Relaxed crystal structures

GeTeSe (P21/m), relaxed in rev-vdW-DF2:
{"group": "P2_1/m", "cell": {"a": 6.112, "b": 3.923, "c": 6.98, "beta": 104.2}, "sites": [["Ge", "2e", 0.007, 0.25, 0.2091], ["Te", "2e", 0.6785, 0.25, 0.5196], ["Se", "2e", 0.2486, 0.25, 0.9549]]}

PoTeSe (P213), relaxed in rev-vdW-DF2:
{"group": "P2_13", "cell": {"a": 7.323}, "sites": [["Po", "4a", 0.0195, 0.0195, 0.0195], ["Te", "4a", 0.3286, 0.3286, 0.3286], ["Se", "4a", 0.6219, 0.6219, 0.6219]]}

PoTeSe (P212121), relaxed in rev-vdW-DF2:
{"group": "P2_12_12_1", "cell": {"a": 6.721, "b": 6.694, "c": 9.249}, "sites": [["Po", "4a", 0.1034, -0.0051, -0.001], ["Te", "4a", 0.3134, 0.4331, 0.3855], ["Se", "4a", 0.486, 0.6016, 0.6119]]}

PoTeSe (P3m1), relaxed in rev-vdW-DF2:
{"group": "P3m1", "cell": {"a": 4.222, "c": 6.126}, "sites": [["Po", "1a", 0, 0, 0], ["Te", "1b", "1/3", "2/3", 0.3139], ["Se", "1c", "2/3", "1/3", 0.727]]}

PoTeSe (P-3m1), relaxed in rev-vdW-DF2:
{"group": "P-3m1", "cell": {"a": 4.22, "c": 12.378}, "sites": [["Po", "2c", 0, 0, 0.2723], ["Te", "2d", "1/3", "2/3", 0.1158], ["Se", "2d", "2/3", "1/3", 0.4049]]}

PoTeSe (Pmn21), relaxed in rev-vdW-DF2:
{"group": "Pmn2_1", "cell": {"a": 4.163, "b": 5.426, "c": 9.326}, "sites": [["Po", "2a", 0, 0.6244, 0.004], ["Te", "2a", 0, 1.0127, 0.3907], ["Se", "2a", 0, 0.7174, 0.6142]]}

PoTeSe (Cmc21), relaxed in rev-vdW-DF2:
{"group": "Cmc2_1", "cell": {"a": 4.189, "b": 12.802, "c": 8.075}, "sites": [["Po", "4a", 0, 0.0364, 0], ["Te", "4a", 0, 0.6877, 0.1337], ["Se", "4a", 0, 0.3785, 0.9433]]}

SnTeSe (P21/m), relaxed in rev-vdW-DF2:
{"group": "P2_1/m", "cell": {"a": 6.246, "b": 4.126, "c": 7.193, "beta": 102.7}, "sites": [["Sn", "2e", -0.0032, 0.25, 0.2235], ["Te", "2e", 0.6732, 0.25, 0.5271], ["Se", "2e", 0.2588, 0.25, 0.9549]]}

SiTeSe (P21/m), relaxed in rev-vdW-DF2:
{"group": "P2_1/m", "cell": {"a": 7.029, "b": 3.542, "c": 6.459, "beta": 110.26}, "sites": [["Si", "2e", -0.0113, 0.25, 0.2318], ["Te", "2e", 0.7484, 0.25, 0.4839], ["Se", "2e", 0.2207, 0.25, 1.011]]}

PoTeSe (P21/m), relaxed in rev-vdW-DF2:
{"group": "P2_1/m", "cell": {"a": 5.86, "b": 4.206, "c": 7.565, "beta": 89.92}, "sites": [["Te", "2e", -0.0394, 0.25, 0.2346], ["Po", "2e", 0.6867, 0.25, 0.6212], ["Se", "2e", 0.3534, 0.25, 0.886]]}
